Relaxed structures from a DFT study of MoOF4 adsorbed on Mo(111)

They can include metastable forms and reference structures, such as a clean host or a free molecule. Learned potentials proposed many of the starting structures, and made any amorphous part.

A slab (F4Mo85O), relaxed in rev-vdW-DF2 with the first 42 atoms held:
90
Lattice="11.7814 0 0 -5.8907 10.203 0 0 0 25" pbc="T T F"
Mo 9.257 0.486 6
Mo 1.683 1.943 6
Mo 5.891 3.401 6
Mo -1.683 4.859 6
Mo 2.525 6.316 6
Mo 6.732 7.774 6
Mo -0.841 9.231 6
Mo 6.732 0.972 6.909
Mo -0.841 2.429 6.909
Mo 3.366 3.887 6.909
Mo 7.574 5.344 6.909
Mo 0 6.802 6.909
Mo 4.208 8.26 6.909
Mo -3.366 9.717 6.909
Mo 0 0 7.818
Mo 4.208 1.458 7.818
Mo 8.415 2.915 7.818
Mo 0.842 4.373 7.818
Mo 5.049 5.83 7.818
Mo -2.525 7.288 7.818
Mo 1.683 8.745 7.818
Mo 9.257 0.486 8.727
Mo 1.683 1.943 8.727
Mo 5.891 3.401 8.727
Mo -1.683 4.859 8.727
Mo 2.525 6.316 8.727
Mo 6.732 7.774 8.727
Mo -0.841 9.231 8.727
Mo 6.732 0.972 9.636
Mo -0.841 2.429 9.636
Mo 3.366 3.887 9.636
Mo 7.574 5.344 9.636
Mo 0 6.802 9.636
Mo 4.208 8.26 9.636
Mo -3.366 9.717 9.636
Mo 0 0 10.545
Mo 4.208 1.458 10.545
Mo 8.415 2.915 10.545
Mo 0.842 4.373 10.545
Mo 5.049 5.83 10.545
Mo -2.525 7.288 10.545
Mo 1.683 8.745 10.545
Mo 5.889 3.404 11.432
Mo 9.261 0.481 11.471
Mo 1.678 1.948 11.469
Mo -1.686 4.865 11.464
Mo 2.526 6.311 11.468
Mo 6.736 7.771 11.473
Mo -0.838 9.232 11.466
Mo 6.733 0.981 12.392
Mo -0.836 2.429 12.397
Mo 3.381 3.882 12.371
Mo 7.554 5.326 12.371
Mo -0.007 6.798 12.398
Mo 4.211 8.253 12.394
Mo -3.365 9.71 12.39
Mo 11.779 0 13.313
Mo 4.203 1.474 13.278
Mo 8.411 2.927 13.275
Mo 0.851 4.376 13.303
Mo 5.051 5.798 13.296
Mo -2.538 7.277 13.298
Mo 1.68 8.746 13.3
Mo 9.255 0.521 14.236
Mo 1.712 1.937 14.218
Mo 5.888 3.401 14.216
Mo -1.715 4.823 14.212
Mo 2.56 6.306 14.221
Mo 6.706 7.735 14.224
Mo -0.87 9.268 14.222
Mo 6.735 0.943 15.032
Mo -0.823 2.444 15.015
Mo -0.024 6.799 15
Mo 4.206 8.246 15.014
Mo -3.366 9.706 15.015
Mo 3.312 3.887 15.121
Mo 7.586 5.364 15.12
Mo 1.672 8.737 15.742
Mo 5.887 10.183 15.744
Mo 0.81 4.386 15.793
Mo -2.519 7.303 15.785
Mo 4.251 1.452 15.944
Mo 5.023 5.79 15.947
Mo 8.353 2.878 15.975
Mo 5.902 3.366 16.728
F 2.389 4.078 17.081
F 8.202 6.101 17.073
O 7.616 3.01 17.684
F 4.635 2.018 17.868
F 5.223 5.086 17.851

A slab (F4Mo85O), relaxed in rev-vdW-DF2 with the first 42 atoms held:
90
Lattice="11.7814 0 0 -5.8907 10.203 0 0 0 25" pbc="T T F"
Mo 9.257 0.486 6
Mo 1.683 1.943 6
Mo 5.891 3.401 6
Mo -1.683 4.859 6
Mo 2.525 6.316 6
Mo 6.732 7.774 6
Mo -0.841 9.231 6
Mo 6.732 0.972 6.909
Mo -0.841 2.429 6.909
Mo 3.366 3.887 6.909
Mo 7.574 5.344 6.909
Mo 0 6.802 6.909
Mo 4.208 8.26 6.909
Mo -3.366 9.717 6.909
Mo 0 0 7.818
Mo 4.208 1.458 7.818
Mo 8.415 2.915 7.818
Mo 0.842 4.373 7.818
Mo 5.049 5.83 7.818
Mo -2.525 7.288 7.818
Mo 1.683 8.745 7.818
Mo 9.257 0.486 8.727
Mo 1.683 1.943 8.727
Mo 5.891 3.401 8.727
Mo -1.683 4.859 8.727
Mo 2.525 6.316 8.727
Mo 6.732 7.774 8.727
Mo -0.841 9.231 8.727
Mo 6.732 0.972 9.636
Mo -0.841 2.429 9.636
Mo 3.366 3.887 9.636
Mo 7.574 5.344 9.636
Mo 0 6.802 9.636
Mo 4.208 8.26 9.636
Mo -3.366 9.717 9.636
Mo 0 0 10.545
Mo 4.208 1.458 10.545
Mo 8.415 2.915 10.545
Mo 0.842 4.373 10.545
Mo 5.049 5.83 10.545
Mo -2.525 7.288 10.545
Mo 1.683 8.745 10.545
Mo 9.26 0.484 11.464
Mo 1.678 1.938 11.468
Mo 5.888 3.405 11.469
Mo -1.679 4.858 11.465
Mo 2.527 6.312 11.466
Mo 6.725 7.777 11.472
Mo -0.845 9.231 11.466
Mo 6.729 0.964 12.394
Mo -0.845 2.435 12.379
Mo 3.362 3.889 12.391
Mo 7.57 5.337 12.39
Mo -0.007 6.798 12.392
Mo 4.193 8.244 12.369
Mo -3.371 9.713 12.394
Mo 4.218 1.461 13.285
Mo 8.419 2.912 13.266
Mo 0.825 4.36 13.301
Mo 5.032 5.85 13.308
Mo -2.53 7.276 13.293
Mo 1.688 8.736 13.267
Mo 5.855 10.198 13.314
Mo 9.252 0.48 14.197
Mo 1.687 1.934 14.234
Mo 6.712 7.786 14.246
Mo 5.91 3.41 14.271
Mo -1.715 4.818 14.27
Mo 2.495 6.349 14.273
Mo -0.847 9.221 14.266
Mo 6.74 0.962 15.029
Mo 3.361 3.887 15.007
Mo 7.566 5.346 15.02
Mo -0.025 6.785 15.013
Mo -3.375 9.719 15.006
Mo -0.854 2.457 15.085
Mo 4.167 8.249 15.131
Mo 4.202 1.459 15.735
Mo -2.536 7.286 15.738
Mo 0.877 4.394 15.759
Mo 5.045 5.769 15.768
Mo 5.888 10.186 15.837
Mo 8.301 2.931 15.864
Mo 1.529 8.737 15.856
O 4.685 8.933 16.967
Mo 9.415 0.378 17.066
F -0.649 1.712 17.15
F 8.449 2.18 17.738
F 2.065 9.248 17.745
F 9.868 0.361 18.91

A slab (F4Mo85O), relaxed in rev-vdW-DF2 with the first 42 atoms held:
90
Lattice="11.7814 0 0 -5.8907 10.203 0 0 0 25" pbc="T T F"
Mo 9.257 0.486 6
Mo 1.683 1.943 6
Mo 5.891 3.401 6
Mo -1.683 4.859 6
Mo 2.525 6.316 6
Mo 6.732 7.774 6
Mo -0.841 9.231 6
Mo 6.732 0.972 6.909
Mo -0.841 2.429 6.909
Mo 3.366 3.887 6.909
Mo 7.574 5.344 6.909
Mo 0 6.802 6.909
Mo 4.208 8.26 6.909
Mo -3.366 9.717 6.909
Mo 0 0 7.818
Mo 4.208 1.458 7.818
Mo 8.415 2.915 7.818
Mo 0.842 4.373 7.818
Mo 5.049 5.83 7.818
Mo -2.525 7.288 7.818
Mo 1.683 8.745 7.818
Mo 9.257 0.486 8.727
Mo 1.683 1.943 8.727
Mo 5.891 3.401 8.727
Mo -1.683 4.859 8.727
Mo 2.525 6.316 8.727
Mo 6.732 7.774 8.727
Mo -0.841 9.231 8.727
Mo 6.732 0.972 9.636
Mo -0.841 2.429 9.636
Mo 3.366 3.887 9.636
Mo 7.574 5.344 9.636
Mo 0 6.802 9.636
Mo 4.208 8.26 9.636
Mo -3.366 9.717 9.636
Mo 0 0 10.545
Mo 4.208 1.458 10.545
Mo 8.415 2.915 10.545
Mo 0.842 4.373 10.545
Mo 5.049 5.83 10.545
Mo -2.525 7.288 10.545
Mo 1.683 8.745 10.545
Mo 9.262 0.49 11.472
Mo 1.681 1.938 11.461
Mo 5.889 3.398 11.469
Mo -1.688 4.858 11.467
Mo 2.53 6.317 11.465
Mo 6.727 7.781 11.466
Mo -0.849 9.236 11.467
Mo 6.73 0.97 12.391
Mo -0.844 2.441 12.375
Mo 3.355 3.892 12.4
Mo 7.575 5.338 12.384
Mo 0.002 6.799 12.378
Mo 4.211 8.256 12.396
Mo -3.377 9.706 12.397
Mo -0.006 0.024 13.314
Mo 4.186 1.46 13.306
Mo 8.431 2.912 13.306
Mo 0.835 4.369 13.269
Mo 5.04 5.813 13.296
Mo -2.54 7.294 13.296
Mo 1.681 8.748 13.293
Mo 9.267 0.484 14.243
Mo 1.671 1.965 14.225
Mo 5.889 3.395 14.243
Mo -0.841 9.226 14.239
Mo -1.64 4.851 14.271
Mo 2.508 6.288 14.261
Mo 6.718 7.769 14.254
Mo 6.712 0.968 15.013
Mo 7.573 5.33 15.007
Mo -0.009 6.831 15.007
Mo 4.194 8.241 15.011
Mo -0.857 2.461 15.119
Mo 3.345 3.903 15.103
Mo -3.373 9.668 15.084
Mo 1.674 8.745 15.741
Mo 4.231 1.455 15.783
Mo 8.347 2.936 15.767
Mo 5.075 5.858 15.756
Mo -2.546 7.227 15.756
Mo 5.857 10.199 15.834
Mo 0.81 4.507 15.883
O -0.464 1.612 16.984
Mo 1.459 2.058 17.015
F 2.91 0.328 17.106
F 3.533 2.927 17.221
F 0.677 3.85 17.796
F 1.73 1.698 18.861

A slab (F4Mo85O), relaxed in rev-vdW-DF2 with the first 42 atoms held:
90
Lattice="11.7814 0 0 -5.8907 10.203 0 0 0 25" pbc="T T F"
Mo 9.257 0.486 6
Mo 1.683 1.943 6
Mo 5.891 3.401 6
Mo -1.683 4.859 6
Mo 2.525 6.316 6
Mo 6.732 7.774 6
Mo -0.841 9.231 6
Mo 6.732 0.972 6.909
Mo -0.841 2.429 6.909
Mo 3.366 3.887 6.909
Mo 7.574 5.344 6.909
Mo 0 6.802 6.909
Mo 4.208 8.26 6.909
Mo -3.366 9.717 6.909
Mo 0 0 7.818
Mo 4.208 1.458 7.818
Mo 8.415 2.915 7.818
Mo 0.842 4.373 7.818
Mo 5.049 5.83 7.818
Mo -2.525 7.288 7.818
Mo 1.683 8.745 7.818
Mo 9.257 0.486 8.727
Mo 1.683 1.943 8.727
Mo 5.891 3.401 8.727
Mo -1.683 4.859 8.727
Mo 2.525 6.316 8.727
Mo 6.732 7.774 8.727
Mo -0.841 9.231 8.727
Mo 6.732 0.972 9.636
Mo -0.841 2.429 9.636
Mo 3.366 3.887 9.636
Mo 7.574 5.344 9.636
Mo 0 6.802 9.636
Mo 4.208 8.26 9.636
Mo -3.366 9.717 9.636
Mo 0 0 10.545
Mo 4.208 1.458 10.545
Mo 8.415 2.915 10.545
Mo 0.842 4.373 10.545
Mo 5.049 5.83 10.545
Mo -2.525 7.288 10.545
Mo 1.683 8.745 10.545
Mo 9.265 0.488 11.465
Mo 1.685 1.939 11.468
Mo 5.885 3.404 11.469
Mo -1.686 4.86 11.468
Mo 2.532 6.316 11.468
Mo 6.726 7.771 11.47
Mo -0.845 9.235 11.466
Mo 6.731 0.965 12.396
Mo -0.846 2.428 12.395
Mo 3.353 3.875 12.381
Mo 7.572 5.34 12.393
Mo -0.003 6.795 12.396
Mo 4.204 8.264 12.378
Mo -3.373 9.717 12.391
Mo 4.193 1.47 13.299
Mo 8.414 2.905 13.295
Mo 0.848 4.368 13.266
Mo 5.015 5.835 13.315
Mo -2.518 7.292 13.285
Mo 1.693 8.746 13.252
Mo 5.871 10.193 13.305
Mo 5.873 3.413 14.236
Mo 2.516 6.32 14.212
Mo 6.721 7.755 14.244
Mo 9.217 0.44 14.274
Mo 1.66 1.976 14.275
Mo -1.687 4.851 14.275
Mo -0.818 9.245 14.261
Mo 6.718 0.984 15.016
Mo -0.857 2.419 15.019
Mo 7.569 5.344 15.008
Mo -0.003 6.798 15.018
Mo -3.38 9.717 15.003
Mo 3.336 3.865 15.092
Mo 4.195 8.28 15.093
Mo 8.408 2.917 15.737
Mo -2.533 7.298 15.734
Mo 0.033 0.031 15.763
Mo 4.198 1.397 15.758
Mo 5.068 5.809 15.824
Mo 0.728 4.369 15.854
Mo 1.595 8.714 15.895
F 3.914 4.386 17.125
Mo 2.709 6.315 17.124
F 4.515 7.546 17.146
O 1.874 7.984 17.599
F 1.24 4.986 17.742
F 3.303 6.105 18.912

A slab (F4Mo85O), relaxed in rev-vdW-DF2 with the first 42 atoms held:
90
Lattice="11.7814 0 0 -5.8907 10.203 0 0 0 25" pbc="T T F"
Mo 9.257 0.486 6
Mo 1.683 1.943 6
Mo 5.891 3.401 6
Mo -1.683 4.859 6
Mo 2.525 6.316 6
Mo 6.732 7.774 6
Mo -0.841 9.231 6
Mo 6.732 0.972 6.909
Mo -0.841 2.429 6.909
Mo 3.366 3.887 6.909
Mo 7.574 5.344 6.909
Mo 0 6.802 6.909
Mo 4.208 8.26 6.909
Mo -3.366 9.717 6.909
Mo 0 0 7.818
Mo 4.208 1.458 7.818
Mo 8.415 2.915 7.818
Mo 0.842 4.373 7.818
Mo 5.049 5.83 7.818
Mo -2.525 7.288 7.818
Mo 1.683 8.745 7.818
Mo 9.257 0.486 8.727
Mo 1.683 1.943 8.727
Mo 5.891 3.401 8.727
Mo -1.683 4.859 8.727
Mo 2.525 6.316 8.727
Mo 6.732 7.774 8.727
Mo -0.841 9.231 8.727
Mo 6.732 0.972 9.636
Mo -0.841 2.429 9.636
Mo 3.366 3.887 9.636
Mo 7.574 5.344 9.636
Mo 0 6.802 9.636
Mo 4.208 8.26 9.636
Mo -3.366 9.717 9.636
Mo 0 0 10.545
Mo 4.208 1.458 10.545
Mo 8.415 2.915 10.545
Mo 0.842 4.373 10.545
Mo 5.049 5.83 10.545
Mo -2.525 7.288 10.545
Mo 1.683 8.745 10.545
Mo 9.255 0.493 11.469
Mo 1.679 1.94 11.466
Mo 5.894 3.406 11.472
Mo -1.69 4.853 11.462
Mo 2.529 6.315 11.468
Mo 6.727 7.775 11.466
Mo -0.837 9.233 11.467
Mo 6.734 0.973 12.396
Mo -0.832 2.421 12.382
Mo 3.366 3.886 12.39
Mo 7.567 5.358 12.368
Mo -0.004 6.8 12.393
Mo 4.213 8.254 12.392
Mo -3.366 9.717 12.39
Mo 11.773 0.012 13.303
Mo 4.196 1.461 13.293
Mo 8.424 2.941 13.314
Mo 0.831 4.364 13.263
Mo 5.071 5.831 13.309
Mo -2.538 7.278 13.266
Mo 1.676 8.73 13.284
Mo 9.241 0.478 14.241
Mo 5.906 3.403 14.245
Mo -1.688 4.854 14.197
Mo 1.662 1.984 14.278
Mo 2.518 6.287 14.269
Mo 6.774 7.774 14.272
Mo -0.858 9.23 14.262
Mo 6.73 0.97 15.007
Mo 3.366 3.885 15.019
Mo -0.017 6.786 15.025
Mo 4.206 8.252 15.008
Mo -3.374 9.736 15.014
Mo -0.815 2.414 15.088
Mo 7.576 5.373 15.131
Mo 4.201 1.453 15.738
Mo 1.674 8.731 15.732
Mo 8.395 2.917 15.837
Mo 4.988 5.852 15.77
Mo 5.879 10.148 15.759
Mo 0.905 4.45 15.867
Mo -2.466 7.41 15.853
O 7.908 4.584 16.97
F 10.212 2.613 17.149
Mo -1.864 4.769 17.068
F 0.179 4.695 17.739
F -2.296 6.697 17.746
F -2.106 4.384 18.912
